Relaxed point defects in Zn2NaAlTe4 (I-4)

Each is one defect in a periodic cell, named by the atoms that it adds and removes. Nearby atoms may have rearranged, and its site needn't be the most stable one. Unless it was free, the lattice is the bulk crystal's, which may come from another functional.

Te in place of one Na atom (Al6Na5Te25Zn12, charge +3), relaxed in r2SCAN:
48
Lattice="3.1437 -9.431 -6.3112 3.1437 9.431 -6.3112 9.431 -3.1437 6.3112" pbc="T T T"
Na 6.286 -3.231 -9.455
Zn 9.517 -0.102 -9.313
Te 7.95 -1.494 -7.796
Te 4.549 1.403 -7.832
Te 4.596 -4.887 -7.736
Zn 9.493 -3.165 -6.356
Al 6.349 -6.231 -6.32
Zn 3.288 -3.094 -6.323
Al 12.559 -0.062 -6.314
Al 6.4 0.009 -6.323
Zn 9.496 2.992 -6.298
Al 6.173 6.325 -6.301
Te 14.025 -4.711 -4.856
Te 4.843 4.581 -4.891
Te 4.973 -8.072 -4.821
Te 7.825 -4.645 -4.838
Te 4.884 -1.572 -4.845
Te 11.074 -1.623 -4.822
Te 7.739 1.688 -4.831
Zn 12.558 -3.183 -3.384
Zn 6.384 -3.09 -3.367
Te 3.16 -6.298 -3.167
Na 3.121 0.023 -3.156
Na 9.197 -0.179 -3.07
Zn 6.289 3.185 -3.141
Na 9.576 -6.167 -3.043
Zn 12.452 3.179 -2.966
Te 7.814 4.638 -1.552
Te 11.076 -10.89 -1.474
Te 7.859 -7.986 -1.518
Te 4.887 -4.506 -1.505
Te 1.432 -1.654 -1.481
Te 10.949 1.638 -1.537
Te 4.802 1.725 -1.489
Te 11.278 -4.45 -1.41
Te 7.573 -1.872 -1.315
Al 9.476 -3.138 0.011
Zn 6.251 0.088 0.04
Zn 12.448 0.126 0.018
Al 9.358 3.132 -0.032
Zn 12.455 6.25 -0.017
Te 8.099 -4.941 1.388
Te 4.506 -1.443 1.425
Te 10.793 -7.636 1.517
Te 10.856 -1.446 1.48
Te 7.953 1.497 1.5
Na 6.357 -3.151 2.97
Zn 9.398 0.008 3.152

Te in place of one Na atom (Al6Na5Te25Zn12, charge -1), loosely relaxed in r2SCAN:
48
Lattice="3.1437 -9.431 -6.3112 3.1437 9.431 -6.3112 9.431 -3.1437 6.3112" pbc="T T T"
Na 6.297 -3.202 -9.595
Zn 9.472 -0.022 -9.443
Te 7.986 -1.58 -7.852
Te 4.755 -4.908 -7.793
Te 4.731 1.313 -7.734
Zn 3.524 -3.009 -6.395
Zn 3.241 3.115 -6.385
Zn 9.353 -3.342 -6.337
Al 6.487 -0.067 -6.316
Zn 3.26 -9.365 -6.172
Al 6.286 -6.427 -6.228
Al 12.673 -0.143 -6.001
Te 10.976 -1.869 -4.881
Te 4.927 4.552 -4.869
Te 7.748 -4.783 -4.779
Te 14.002 -4.608 -4.847
Te 5.063 -1.649 -4.787
Te 7.839 1.626 -4.824
Te 4.819 -7.873 -4.6
Te 14.097 0.232 -3.788
Na 3.125 -0.07 -3.287
Zn 12.563 -3.109 -3.191
Zn 6.289 3.01 -3.184
Zn 6.28 -3.326 -3.107
Na 9.535 -0.054 -3.095
Na 9.457 -6.392 -2.975
Na 9.325 6.447 -2.925
Te 4.672 -4.795 -1.638
Te 11.135 -4.495 -1.481
Te 7.738 -1.757 -1.515
Te 4.769 1.603 -1.489
Te 11.175 1.77 -1.498
Te 7.746 4.458 -1.507
Te 11.19 -10.839 -1.363
Te 1.548 -1.644 -1.39
Te 7.807 -8.149 -1.329
Zn 6.305 -6.27 -0.074
Al 3.232 -3.233 -0.064
Al 9.416 -3.105 0.007
Zn 6.295 -0.055 -0.022
Al 9.455 3.112 -0.002
Te 10.712 -6.929 0.971
Te 4.587 -1.511 1.444
Te 10.877 -1.42 1.439
Te 7.8 -4.595 1.508
Te 7.986 1.46 1.48
Zn 9.391 -5.989 3.175
Zn 9.437 0.024 3.181

Te in place of one Na atom (Al6Na5Te25Zn12, charge +2, atomic moments summing to 0.6 μB), relaxed in r2SCAN:
48
Lattice="3.1437 -9.431 -6.3112 3.1437 9.431 -6.3112 9.431 -3.1437 6.3112" pbc="T T T"
Na 6.286 -3.157 -9.465
Zn 9.46 -0.014 -9.436
Te 6.558 2.889 -9.077
Te 4.596 -4.845 -7.801
Te 7.949 -1.424 -7.814
Te 4.484 1.388 -7.723
Al 6.32 -6.217 -6.373
Zn 9.456 -3.136 -6.367
Zn 3.212 -3.153 -6.297
Al 6.347 -0.017 -6.29
Zn 9.509 3.048 -6.269
Al 6.167 6.36 -6.266
Te 4.924 -8.05 -4.972
Te 14.01 -4.659 -4.876
Te 7.796 -4.643 -4.855
Te 11.087 -1.615 -4.859
Te 4.83 4.6 -4.858
Te 4.865 -1.639 -4.828
Te 7.73 1.679 -4.837
Zn 12.532 -3.164 -3.351
Zn 6.375 -3.118 -3.308
Na 3.124 -0.004 -3.152
Zn 6.29 3.158 -3.158
Na 9.56 -6.182 -3.074
Na 9.273 -0.128 -3.103
Zn 12.562 3.074 -3.095
Te 11.052 -10.86 -1.533
Te 7.812 -7.957 -1.531
Te 1.426 -1.694 -1.501
Te 4.794 1.719 -1.505
Te 10.989 1.667 -1.537
Te 7.776 4.626 -1.539
Te 4.906 -4.457 -1.376
Te 11.234 -4.48 -1.415
Te 7.647 -1.808 -1.378
Zn 12.444 6.274 -0.091
Al 9.423 -9.442 -0.033
Al 9.458 -3.139 0.011
Zn 6.241 0.06 0.014
Al 9.372 3.148 -0.045
Zn 12.423 0.137 0.059
Te 8.1 -4.906 1.441
Te 10.89 -7.772 1.493
Te 4.549 -1.465 1.462
Te 10.849 -1.458 1.497
Te 7.956 1.503 1.463
Na 6.337 -3.184 3.023
Zn 9.393 0.026 3.129

Te in place of one Zn atom (Al6Na6Te25Zn11, charge +1, atomic moments summing to 0.6 μB), loosely relaxed in r2SCAN:
48
Lattice="3.1437 -9.431 -6.3112 3.1437 9.431 -6.3112 9.431 -3.1437 6.3112" pbc="T T T"
Na 6.357 -3.591 -9.546
Zn 9.372 -0.112 -9.417
Na 6.299 3.22 -9.323
Te 4.501 1.357 -7.979
Te 7.91 -1.7 -7.876
Te 4.651 -4.95 -7.588
Al 6.144 -0.19 -6.614
Al 12.61 -0.049 -6.276
Zn 3.144 9.399 -6.291
Zn 9.363 -3.114 -6.089
Al 6.256 -6.22 -5.929
Te 7.793 1.672 -5.607
Te 4.638 4.762 -5.64
Te 11.108 -1.631 -4.761
Te 4.767 -1.52 -4.833
Te 4.781 -8.022 -4.68
Te 14.143 -4.715 -4.724
Te 7.648 -4.444 -4.556
Te 5.986 3.006 -4.074
Na 9.19 0.219 -3.404
Na 9.38 -6.395 -3.289
Zn 12.483 -3.296 -3.235
Zn 6.307 -2.788 -3.095
Na 3.659 0.535 -2.971
Na 9.119 5.881 -2.91
Te 1.588 -1.431 -1.666
Te 4.909 -4.38 -1.57
Te 10.944 1.808 -1.642
Te 11.007 -11.042 -1.465
Te 7.792 -8.091 -1.487
Te 11.013 -4.683 -1.509
Te 7.882 -1.501 -1.389
Te 7.542 4.312 -0.926
Te 5.112 1.936 -0.763
Zn 12.228 -0.166 -0.375
Zn 6.604 -6.015 -0.273
Al 3.255 -2.87 -0.212
Zn 12.539 -6.275 0.037
Al 9.497 -3.11 -0.01
Al 9.507 3.046 0.23
Zn 6.478 -0.08 0.382
Te 10.865 -7.775 1.51
Te 7.999 -4.685 1.5
Te 10.999 -1.551 1.51
Te 4.624 -1.574 1.614
Te 8.234 1.347 1.782
Zn 9.486 -6.197 3.123
Zn 9.57 -0.22 3.368

Na in place of one Te atom (Al6Na7Te23Zn12, charge +1), relaxed in r2SCAN:
48
Lattice="3.1437 -9.431 -6.3112 3.1437 9.431 -6.3112 9.431 -3.1437 6.3112" pbc="T T T"
Zn 6.272 0 -12.576
Na 6.248 -3.335 -9.65
Zn 9.257 -0.116 -9.425
Na 6.21 3.195 -9.372
Te 4.659 -4.919 -7.76
Te 7.916 -1.725 -7.841
Te 4.711 1.255 -7.727
Zn 9.476 -3.174 -6.262
Al 6.259 -6.332 -6.196
Al 12.532 -0.068 -6.198
Al 6.528 -0.177 -5.991
Na 7.192 2.616 -5.972
Te 13.993 -4.648 -4.862
Te 5.021 4.464 -4.924
Te 7.841 -4.761 -4.758
Te 4.819 -1.868 -4.826
Te 4.77 -7.958 -4.732
Te 11.05 -1.658 -4.702
Na 8.913 0.326 -3.769
Zn 6.441 -3.132 -3.236
Na 3.137 -0.137 -3.211
Zn 12.571 -3.183 -3.136
Zn 12.632 3.067 -3.08
Na 9.399 6.293 -3.147
Na 9.309 -6.608 -2.943
Zn 5.889 3.46 -2.672
Te 7.908 -1.612 -1.582
Te 10.992 1.566 -1.637
Te 11.076 -4.657 -1.506
Te 11.054 -10.878 -1.435
Te 4.948 -4.521 -1.438
Te 1.498 -1.769 -1.374
Te 4.715 1.592 -1.394
Te 7.84 4.552 -1.429
Te 7.439 -8.119 -1.149
Zn 7.053 -5.698 -0.336
Zn 12.576 -0.125 -0.204
Al 9.616 -3.001 -0.064
Zn 12.575 -6.377 -0.021
Zn 6.43 -0.023 -0.008
Al 9.495 3.04 0.001
Al 3.273 -3.058 0.09
Te 10.84 -7.786 1.468
Te 4.648 -1.371 1.529
Te 10.983 -1.405 1.496
Te 8.025 1.465 1.526
Te 8.257 -4.57 1.597
Zn 9.443 -0.04 3.194

Na in place of one Te atom (Al6Na7Te23Zn12, charge +3), relaxed in r2SCAN:
48
Lattice="3.1437 -9.431 -6.3112 3.1437 9.431 -6.3112 9.431 -3.1437 6.3112" pbc="T T T"
Zn 6.28 -0.005 -12.536
Zn 9.275 0.059 -9.51
Te 4.677 -4.751 -7.797
Te 7.938 -1.631 -7.813
Te 4.625 1.268 -7.84
Al 5.679 -0.885 -6.865
Na 7.485 1.97 -6.767
Zn 3.174 3.106 -6.286
Al 6.191 -6.233 -6.193
Zn 9.472 -3.252 -6.16
Al 12.554 -0.089 -6.227
Te 5.392 4.126 -4.994
Te 4.69 -7.844 -4.713
Te 7.79 -4.71 -4.726
Te 14.096 -4.7 -4.747
Te 4.69 -1.84 -4.745
Te 11.062 -1.668 -4.734
Na 3.405 5.905 -3.52
Zn 12.484 -3.289 -3.253
Na 9.3 0.302 -3.349
Zn 6.442 -3.112 -3.185
Na 2.986 -6.053 -3.11
Na 3.091 -0.013 -3.096
Na 9.416 6.352 -3.094
Na 9.262 -6.589 -2.952
Zn 5.991 3.444 -2.543
Te 10.992 -4.603 -1.525
Te 7.815 -1.544 -1.53
Te 11.15 1.668 -1.464
Te 11.122 -10.852 -1.412
Te 4.978 -4.533 -1.446
Te 1.557 -1.759 -1.291
Te 4.689 1.658 -1.298
Te 7.906 4.606 -1.344
Te 7.43 -8.1 -1.129
Zn 7.077 -5.652 -0.301
Zn 12.429 -6.366 -0.068
Al 9.572 -2.924 -0.05
Al 3.325 -3.112 0.119
Zn 6.363 0.023 0.087
Al 9.516 3.062 0.112
Te 10.727 -7.715 1.439
Te 10.961 -1.374 1.536
Te 8.245 -4.495 1.626
Te 4.607 -1.37 1.6
Te 8.002 1.494 1.574
Zn 9.457 0.049 3.228
Zn 9.504 -6.234 3.268

Na in place of one Te atom (Al6Na7Te23Zn12, charge -1), relaxed in r2SCAN:
48
Lattice="3.1437 -9.431 -6.3112 3.1437 9.431 -6.3112 9.431 -3.1437 6.3112" pbc="T T T"
Zn 6.229 -0.007 -12.498
Na 6.337 -3.619 -9.645
Zn 9.343 -0.225 -9.285
Te 7.777 -1.796 -7.833
Te 4.681 1.263 -7.835
Te 4.628 -4.947 -7.658
Na 7.44 2.299 -6.702
Zn 9.325 -3.251 -6.271
Al 12.372 -0.085 -6.255
Al 6.263 -6.45 -6.149
Al 6.398 -0.222 -5.955
Te 5.098 4.348 -5.042
Te 14.035 -4.768 -4.783
Te 4.655 -1.833 -4.773
Te 7.718 -4.738 -4.685
Te 10.978 -1.744 -4.737
Te 4.784 -8.057 -4.63
Na 8.925 0.502 -3.931
Zn 7.526 3.691 -3.934
Na 2.995 -6.158 -3.23
Zn 12.553 -3.225 -3.193
Zn 6.398 -3.03 -3.193
Na 3.22 0.096 -3.066
Zn 12.531 3.2 -3.113
Na 9.241 -6.541 -2.891
Na 9.388 6.27 -2.871
Te 10.966 1.624 -1.668
Te 7.87 -1.466 -1.602
Te 11.048 -4.62 -1.516
Te 4.851 -4.388 -1.513
Te 1.425 -1.632 -1.438
Te 7.703 4.421 -1.376
Te 11.076 -10.824 -1.342
Te 4.835 1.763 -1.327
Te 7.417 -8.104 -1.189
Zn 12.623 -0.056 -0.271
Al 9.594 -2.892 -0.141
Zn 12.48 -6.386 -0.011
Al 3.095 -3.078 -0.017
Zn 6.221 -0.002 0.035
Al 9.445 3.044 0.008
Zn 6.08 -5.215 0.751
Te 10.651 -7.735 1.43
Te 11.017 -1.336 1.434
Te 8.299 -4.325 1.623
Te 4.583 -1.566 1.566
Te 7.982 1.456 1.576
Zn 9.463 -0.002 3.197

Na in place of one Te atom (Al6Na7Te23Zn12, charge -3), relaxed in r2SCAN:
48
Lattice="3.1437 -9.431 -6.3112 3.1437 9.431 -6.3112 9.431 -3.1437 6.3112" pbc="T T T"
Na 6.211 -3.456 -9.462
Zn 9.423 -0.187 -9.398
Te 7.96 -1.755 -7.869
Te 4.715 1.451 -7.761
Te 4.516 -5 -7.647
Zn 3.252 3.356 -6.519
Al 12.544 -0.152 -6.389
Zn 3.148 9.388 -6.289
Zn 9.457 -3.2 -6.221
Al 6.184 -6.399 -6.089
Al 6.57 -0.152 -6.035
Na 6.967 2.698 -5.89
Zn 9.715 2.757 -5.533
Te 4.748 -1.814 -4.871
Te 4.961 4.653 -4.929
Te 14.078 -4.666 -4.763
Te 7.661 -4.654 -4.707
Te 11.085 -1.62 -4.732
Te 4.708 -8.051 -4.622
Na 8.96 0.441 -3.861
Na 3.273 0.105 -3.238
Na 9.237 5.971 -3.237
Na 3.136 -6.059 -3.094
Zn 6.27 -3.059 -3.102
Zn 12.668 -3.044 -3.149
Na 9.447 -6.282 -3.046
Zn 6.956 2.251 -2.959
Te 10.986 1.733 -1.656
Te 1.509 -1.602 -1.552
Te 7.902 -1.482 -1.609
Te 11.033 -11.08 -1.54
Te 7.826 -8.158 -1.541
Te 11.169 -4.497 -1.491
Te 4.915 -4.472 -1.362
Te 4.714 1.76 -1.305
Te 7.694 4.478 -1.285
Al 3.147 -3.058 -0.077
Al 9.608 -2.885 -0.071
Zn 12.463 -6.368 0.035
Zn 6.295 0.039 -0.025
Al 9.472 3.144 0.032
Te 10.72 -7.821 1.426
Te 8.238 -4.506 1.401
Te 11.042 -1.25 1.414
Te 4.618 -1.48 1.46
Te 8.026 1.472 1.544
Zn 9.384 -6.161 3.105
Zn 9.404 -0.099 3.177

Na in place of one Te atom (Al6Na7Te23Zn12, charge +2, atomic moments summing to 0.4 μB), loosely relaxed in r2SCAN:
48
Lattice="3.1437 -9.431 -6.3112 3.1437 9.431 -6.3112 9.431 -3.1437 6.3112" pbc="T T T"
Zn 6.294 0.011 -12.504
Zn 9.298 -0.062 -9.537
Te 7.934 -1.588 -7.827
Te 4.583 1.38 -7.838
Te 4.712 -4.736 -7.747
Al 5.288 -1.226 -7.284
Na 7.513 1.528 -6.946
Al 6.237 -6.248 -6.183
Zn 9.409 -3.16 -6.223
Al 12.551 -0.052 -6.215
Te 5.359 4.143 -4.972
Te 11.016 -1.62 -4.753
Te 4.746 -7.865 -4.696
Te 7.809 -4.691 -4.734
Te 14.057 -4.63 -4.719
Te 4.79 -1.741 -4.728
Na 3.416 5.967 -3.516
Na 9.263 0.308 -3.292
Zn 6.381 -3.147 -3.187
Zn 12.486 -3.132 -3.206
Na 2.987 -6.086 -3.117
Na 3.075 -0.056 -3.101
Na 9.426 6.373 -3.058
Zn 12.658 3.198 -3.01
Na 9.348 -6.459 -2.92
Zn 5.994 3.476 -2.551
Te 7.814 -1.595 -1.507
Te 11.143 -10.826 -1.378
Te 4.974 -4.616 -1.437
Te 11.067 -4.553 -1.447
Te 11.109 1.721 -1.433
Te 1.563 -1.773 -1.251
Te 4.709 1.652 -1.328
Te 7.885 4.648 -1.322
Te 7.526 -8.085 -1.233
Zn 7.054 -5.711 -0.265
Al 9.573 -2.931 -0.001
Zn 12.582 -0.05 -0.038
Zn 12.531 -6.305 0.083
Al 3.343 -3.165 0.122
Zn 6.393 0.038 0.059
Al 9.492 3.124 0.14
Te 10.741 -7.696 1.467
Te 4.656 -1.401 1.549
Te 10.96 -1.349 1.567
Te 8 1.513 1.591
Te 8.226 -4.521 1.652
Zn 9.472 0.079 3.256

Na in place of one Te atom (Al6Na7Te23Zn12, charge -2, atomic moments summing to 0.4 μB), relaxed in r2SCAN:
48
Lattice="3.1437 -9.431 -6.3112 3.1437 9.431 -6.3112 9.431 -3.1437 6.3112" pbc="T T T"
Zn 6.269 -0.077 -12.383
Na 6.611 -3.401 -9.396
Zn 9.51 -0.243 -9.383
Te 4.591 1.475 -7.862
Te 4.634 -4.857 -7.686
Te 7.883 -1.426 -7.573
Na 8.078 1.816 -7.641
Zn 9.492 -3.193 -6.253
Al 6.227 6.193 -6.33
Al 6.266 -6.368 -6.162
Al 12.563 -0.086 -6.249
Al 6.135 0.196 -5.97
Zn 8.94 3.604 -5.309
Te 5.087 4.272 -4.917
Te 4.667 -1.648 -4.763
Zn 6.983 2.259 -4.802
Te 7.639 -4.575 -4.743
Te 11.065 -1.612 -4.693
Te 4.827 -8.011 -4.586
Te 14.057 -4.756 -4.617
Na 9.021 0.499 -3.649
Na 2.997 -6.024 -3.265
Na 9.378 -6.263 -3.115
Zn 12.541 -3.14 -3.128
Zn 6.275 -2.996 -3.132
Zn 12.427 3.256 -3.081
Na 3.119 0.106 -2.958
Na 9.291 6.367 -2.798
Te 7.812 -1.482 -1.558
Te 7.876 -8.166 -1.506
Te 4.855 -4.488 -1.478
Te 10.935 1.703 -1.54
Te 11.026 -4.52 -1.437
Te 1.412 -1.703 -1.362
Te 4.815 1.822 -1.353
Te 7.676 4.46 -1.357
Te 11.211 -10.908 -1.289
Zn 12.545 0.069 -0.132
Zn 12.521 -6.271 -0.007
Al 9.417 -2.957 -0.015
Zn 6.187 0.05 0.011
Al 9.383 3.18 0.083
Te 10.668 -7.611 1.432
Te 4.57 -1.624 1.471
Te 10.927 -1.394 1.484
Te 8.003 -4.475 1.631
Te 7.977 1.449 1.575
Zn 9.461 0.017 3.22

Zn in place of one Te atom (Al6Na6Te23Zn13, charge +2), relaxed in r2SCAN:
48
Lattice="3.1437 -9.431 -6.3112 3.1437 9.431 -6.3112 9.431 -3.1437 6.3112" pbc="T T T"
Zn 6.307 -0.005 -12.556
Na 6.392 -3.405 -9.764
Zn 9.341 -0.045 -9.456
Na 6.244 3.184 -9.426
Te 7.919 -1.633 -7.877
Te 4.562 1.331 -7.875
Te 4.713 -4.821 -7.774
Al 6.268 -0.165 -6.438
Zn 3.214 -3.126 -6.325
Al 6.268 -6.284 -6.21
Zn 9.456 -3.092 -6.202
Al 12.63 -0.042 -6.225
Zn 6.839 2.217 -5.908
Te 5.207 4.231 -4.974
Te 4.815 -7.944 -4.754
Te 7.816 -4.688 -4.766
Te 14.024 -4.655 -4.82
Te 4.894 -1.685 -4.787
Te 11.052 -1.558 -4.716
Na 8.926 0.4 -3.708
Zn 6.416 -3.152 -3.175
Zn 12.452 -3.233 -3.249
Na 3.075 -0.133 -3.089
Zn 12.648 3.049 -3.083
Na 9.442 6.299 -3.125
Na 9.388 -6.469 -3.007
Zn 5.958 3.479 -2.56
Te 7.869 -1.618 -1.559
Te 10.968 1.595 -1.614
Te 11.092 -4.613 -1.47
Te 11.13 -10.887 -1.428
Te 4.931 -4.673 -1.392
Te 4.734 1.606 -1.367
Te 7.63 -8.122 -1.285
Te 1.495 -1.855 -1.299
Te 7.849 4.651 -1.349
Zn 6.928 -5.897 -0.211
Zn 12.413 -0.148 -0.172
Al 9.552 -3.028 -0.032
Zn 6.421 -0.022 0.029
Al 9.483 3.071 0.04
Al 3.326 -3.127 0.092
Te 10.911 -7.734 1.459
Te 10.938 -1.452 1.549
Te 4.657 -1.414 1.538
Te 8.032 1.468 1.535
Te 8.21 -4.645 1.6
Zn 9.467 0.021 3.23

Zn in place of one Te atom (Al6Na6Te23Zn13, charge -2), relaxed in r2SCAN:
48
Lattice="3.1437 -9.431 -6.3112 3.1437 9.431 -6.3112 9.431 -3.1437 6.3112" pbc="T T T"
Zn 6.289 -0.036 -12.537
Zn 9.427 -0.095 -9.388
Na 6.35 3.26 -9.258
Te 4.495 1.403 -7.984
Te 7.816 -1.521 -7.851
Te 4.64 -4.875 -7.774
Zn 9.347 -3.051 -6.284
Al 12.57 -0.061 -6.317
Al 6.264 0.196 -6.311
Al 6.222 -6.291 -6.166
Zn 9.222 3.125 -6.015
Zn 7.228 2.125 -5.118
Te 5.254 4.211 -5.096
Te 4.766 -1.607 -4.957
Te 7.67 -4.549 -4.778
Te 11.056 -1.618 -4.774
Te 4.791 -7.97 -4.693
Te 14.116 -4.744 -4.71
Na 9.102 0.534 -3.704
Na 3.458 5.846 -3.343
Na 9.29 -6.385 -3.165
Zn 12.488 -3.232 -3.236
Zn 6.306 -2.874 -3.228
Na 3.209 0.049 -3.104
Na 9.389 6.083 -3.139
Zn 6.9 2.511 -2.768
Te 7.922 -1.462 -1.591
Te 11.012 1.721 -1.592
Te 11.091 -10.979 -1.463
Te 11.022 -4.636 -1.542
Te 5.011 -4.374 -1.541
Te 7.731 -8.076 -1.387
Te 1.49 -1.706 -1.441
Te 4.766 1.718 -1.266
Te 7.746 4.593 -1.25
Zn 12.601 0.039 -0.192
Al 3.226 -3.182 -0.077
Al 9.492 -3.031 -0.075
Zn 12.534 -6.304 -0.012
Zn 6.304 -0.043 0.049
Al 9.477 3.142 0.067
Te 8.108 -4.712 1.391
Te 10.965 -1.412 1.43
Te 10.882 -7.822 1.483
Te 4.593 -1.541 1.526
Te 8.036 1.451 1.552
Zn 9.445 -6.235 3.109
Zn 9.467 -0.068 3.192

Zn in place of one Te atom (Al6Na6Te23Zn13, charge +1, atomic moments summing to 0.5 μB), relaxed in r2SCAN:
48
Lattice="3.1437 -9.431 -6.3112 3.1437 9.431 -6.3112 9.431 -3.1437 6.3112" pbc="T T T"
Zn 6.298 -0.008 -12.545
Zn 9.392 -0.037 -9.409
Te 7.874 -1.584 -7.88
Te 4.59 1.377 -7.904
Te 4.719 -4.817 -7.813
Al 6.247 -0.069 -6.388
Zn 3.181 -3.164 -6.326
Al 12.588 -0.043 -6.263
Al 6.25 -6.283 -6.221
Zn 9.408 -3.067 -6.249
Zn 7.303 2.176 -5.655
Te 5.269 4.152 -5.019
Te 14.026 -4.672 -4.795
Te 7.769 -4.639 -4.801
Te 4.854 -1.676 -4.825
Te 4.825 -7.951 -4.747
Te 11.052 -1.591 -4.741
Na 9.058 0.456 -3.691
Na 3.337 5.993 -3.508
Zn 12.489 -3.206 -3.217
Zn 6.399 -3.07 -3.182
Na 3.17 -6.196 -3.072
Na 3.073 -0.124 -3.086
Zn 12.613 3.087 -3.119
Na 9.361 -6.372 -3.049
Zn 5.986 3.468 -2.592
Te 7.907 -1.571 -1.585
Te 11.006 1.608 -1.566
Te 11.1 -4.612 -1.475
Te 4.968 -4.535 -1.463
Te 11.128 -10.894 -1.427
Te 7.7 -8.068 -1.36
Te 4.743 1.616 -1.365
Te 7.853 4.664 -1.358
Te 1.464 -1.838 -1.314
Zn 12.464 -0.162 -0.137
Al 3.308 -3.152 0.029
Al 9.488 -3.09 -0.046
Zn 6.403 -0.058 0.034
Al 9.472 3.074 0.048
Zn 6.417 -6.218 0.13
Te 10.896 -7.773 1.469
Te 8.114 -4.746 1.514
Te 10.894 -1.489 1.523
Te 4.62 -1.444 1.521
Te 8.004 1.47 1.541
Na 6.327 -3.139 3.147
Zn 9.461 0.008 3.218

Zn in place of one Te atom (Al6Na6Te23Zn13, charge -1, atomic moments summing to 0.5 μB), relaxed in r2SCAN:
48
Lattice="3.1437 -9.431 -6.3112 3.1437 9.431 -6.3112 9.431 -3.1437 6.3112" pbc="T T T"
Zn 6.293 -0.015 -12.543
Na 6.552 -3.533 -9.675
Zn 9.403 -0.076 -9.391
Na 6.356 3.187 -9.337
Te 4.502 1.373 -7.977
Te 7.806 -1.528 -7.859
Te 4.668 -4.869 -7.797
Al 6.311 -6.3 -6.273
Zn 3.142 -3.179 -6.305
Zn 9.328 -3.024 -6.259
Al 12.547 -0.047 -6.267
Al 6.238 0.13 -6.328
Zn 9.319 3.208 -5.961
Zn 7.207 2.112 -5.198
Te 5.19 4.201 -5.071
Te 4.796 -1.652 -4.895
Te 4.869 -7.959 -4.778
Te 7.72 -4.607 -4.796
Te 14.105 -4.712 -4.721
Te 11.036 -1.618 -4.739
Na 9.061 0.499 -3.671
Zn 12.464 -3.248 -3.221
Zn 6.311 -3.011 -3.201
Na 9.427 6.218 -3.15
Na 9.265 -6.44 -3.091
Na 3.182 0.017 -3.093
Zn 6.867 2.921 -2.903
Te 7.894 -1.544 -1.6
Te 10.991 1.687 -1.583
Te 11.035 -4.678 -1.52
Te 4.962 -4.484 -1.478
Te 11.092 -10.917 -1.431
Te 1.48 -1.735 -1.416
Te 4.894 1.739 -1.427
Te 7.634 -8.063 -1.29
Te 7.831 4.699 -1.253
Zn 12.541 -0.041 -0.2
Al 9.493 -3.072 -0.081
Al 3.215 -3.185 -0.03
Zn 6.331 -0.03 -0.001
Al 9.485 3.139 0.073
Te 10.931 -1.451 1.444
Te 10.886 -7.816 1.498
Te 8.119 -4.71 1.467
Te 4.594 -1.493 1.499
Te 8.014 1.463 1.539
Zn 9.456 -6.287 3.152
Zn 9.457 -0.042 3.185

Al in place of one Te atom (Al7Na6Te23Zn12, charge +1), relaxed in r2SCAN:
48
Lattice="3.1437 -9.431 -6.3112 3.1437 9.431 -6.3112 9.431 -3.1437 6.3112" pbc="T T T"
Zn 6.297 0.015 -12.531
Zn 9.387 -0.002 -9.364
Te 4.54 1.377 -7.993
Te 7.827 -1.566 -7.909
Te 4.719 -4.826 -7.833
Al 6.201 -0.003 -6.407
Zn 3.175 -3.166 -6.348
Zn 9.36 -3.038 -6.283
Al 12.579 -0.034 -6.286
Al 6.248 -6.284 -6.239
Zn 9.581 3.201 -5.905
Al 7.33 2.251 -5.608
Te 5.319 4.085 -5.028
Te 4.825 -1.664 -4.853
Te 14.02 -4.665 -4.801
Te 7.757 -4.634 -4.826
Te 11.031 -1.597 -4.789
Te 4.831 -7.935 -4.745
Na 9.124 0.427 -3.618
Na 3.328 5.98 -3.531
Zn 12.432 -3.219 -3.257
Zn 6.361 -3.08 -3.216
Na 9.327 -6.407 -3.094
Na 3.186 -6.162 -3.069
Na 3.027 -0.154 -3.09
Zn 6.009 3.437 -2.551
Te 7.882 -1.594 -1.591
Te 11.025 1.643 -1.573
Te 11.072 -4.643 -1.517
Te 11.132 -10.891 -1.436
Te 5.018 -4.567 -1.406
Te 4.731 1.583 -1.375
Te 7.684 -8.026 -1.313
Te 1.484 -1.858 -1.257
Te 7.849 4.678 -1.343
Zn 12.414 -0.21 -0.23
Al 9.508 -3.095 -0.073
Al 3.366 -3.145 0.046
Zn 6.402 -0.069 0.036
Al 9.474 3.084 0.046
Te 10.908 -7.784 1.455
Te 10.911 -1.49 1.492
Te 8.017 1.46 1.523
Te 8.202 -4.695 1.569
Te 4.631 -1.423 1.563
Na 6.331 -3.155 3.15
Zn 9.535 -6.341 3.195
Zn 9.47 -0.004 3.196

Al in place of one Te atom (Al7Na6Te23Zn12, charge +3), relaxed in r2SCAN:
48
Lattice="3.1437 -9.431 -6.3112 3.1437 9.431 -6.3112 9.431 -3.1437 6.3112" pbc="T T T"
Zn 6.315 -0.018 -12.557
Na 6.36 -3.351 -9.771
Zn 9.325 -0.044 -9.456
Te 7.904 -1.615 -7.881
Te 4.596 1.462 -7.912
Te 4.731 -4.83 -7.8
Al 6.302 -0.095 -6.453
Zn 3.254 -3.132 -6.388
Al 12.631 -0.042 -6.26
Al 6.713 2.481 -6.321
Al 6.24 -6.325 -6.227
Zn 9.455 -3.093 -6.238
Al 6.43 6.252 -6.125
Te 5.141 4.174 -4.901
Te 7.857 -4.753 -4.807
Te 14 -4.635 -4.838
Te 4.895 -1.627 -4.837
Te 4.792 -7.954 -4.74
Te 11.01 -1.511 -4.748
Na 8.898 0.33 -3.489
Zn 12.427 -3.175 -3.352
Zn 6.593 -3.009 -3.431
Na 3.121 -6.087 -3.269
Na 2.992 -0.189 -3.125
Zn 12.665 3.064 -3.068
Na 9.467 6.3 -3.084
Na 9.499 -6.397 -2.949
Zn 5.941 3.398 -2.488
Te 10.961 1.631 -1.609
Te 11.192 -4.505 -1.467
Te 7.75 -1.721 -1.478
Te 11.154 -10.89 -1.416
Te 7.692 -8.119 -1.375
Te 4.668 1.524 -1.373
Te 7.832 4.636 -1.373
Te 1.515 -1.901 -1.256
Te 4.908 -4.868 -1.185
Zn 7.098 -5.972 -0.151
Zn 12.342 -0.113 -0.178
Al 9.571 -3.032 -0.016
Al 9.447 3.075 0.048
Zn 6.324 -0.029 0.08
Te 10.862 -7.654 1.369
Te 10.92 -1.426 1.549
Te 7.993 1.452 1.522
Te 8.248 -4.614 1.644
Te 4.631 -1.464 1.599
Zn 9.437 0.036 3.23
